Relaxed structures: Fm-3m Au(110) on F-43m SiGe(110)

2 cells of Au(110) on 1 of SiGe(110), with [001] along [1-10]; the film is strained by −4.9% and −4.9% in the plane and +8.4% along its normal. The learned potential PET-MAD placed the film on the substrate, for up to three pairs of terminations. DFT then relaxed up to 6 Å on each side of the interface, with the rest of the substrate held and the rest of the film rigid, and the same atoms of each slab alone.

The slab of F-43m SiGe(110) alone (Ge12H2Si12), relaxed in r2SCAN+rVV10:
26
Lattice="3.9106 0 0 0 5.5305 0 0 0 38.4" pbc="T T F"
H 0.014 0.519 7.711
H 1.962 3.64 7.681
Si 0.007 1.399 8.918
Ge 1.963 2.748 8.934
Ge 0.007 0.002 10.854
Si 1.961 4.153 10.853
Si 0.003 1.384 12.806
Ge 1.959 2.767 12.808
Ge 0 0 14.762
Si 1.955 4.148 14.762
Si 0 1.383 16.717
Ge 1.955 2.765 16.717
Ge 0 0 18.673
Si 1.955 4.148 18.673
Si 0 1.383 20.628
Ge 1.955 2.765 20.628
Ge 0 0 22.583
Si 1.955 4.148 22.583
Si 0 1.383 24.539
Ge 1.955 2.765 24.539
Ge 3.909 0.017 26.517
Si 1.954 4.155 26.493
Si 3.908 1.35 28.52
Ge 1.952 2.738 28.463
Si 1.951 4.573 29.945
Ge 3.907 0.222 30.703

The strained slab of Fm-3m Au(110) alone (Au16), relaxed in r2SCAN+rVV10:
16
Lattice="3.9106 0 0 0 5.5305 0 0 0 25.6" pbc="T T F"
Au 1.382 0.231 7.347
Au 1.382 2.996 7.347
Au 3.337 1.613 8.826
Au 3.337 4.379 8.826
Au 1.382 0.231 10.452
Au 1.382 2.996 10.452
Au 3.337 1.614 12.01
Au 3.337 4.38 12.01
Au 1.381 0.232 13.604
Au 1.381 2.997 13.604
Au 3.337 1.614 15.185
Au 3.337 4.38 15.185
Au 1.383 0.228 16.832
Au 1.383 2.994 16.832
Au 3.34 1.611 18.321
Au 3.34 4.376 18.321
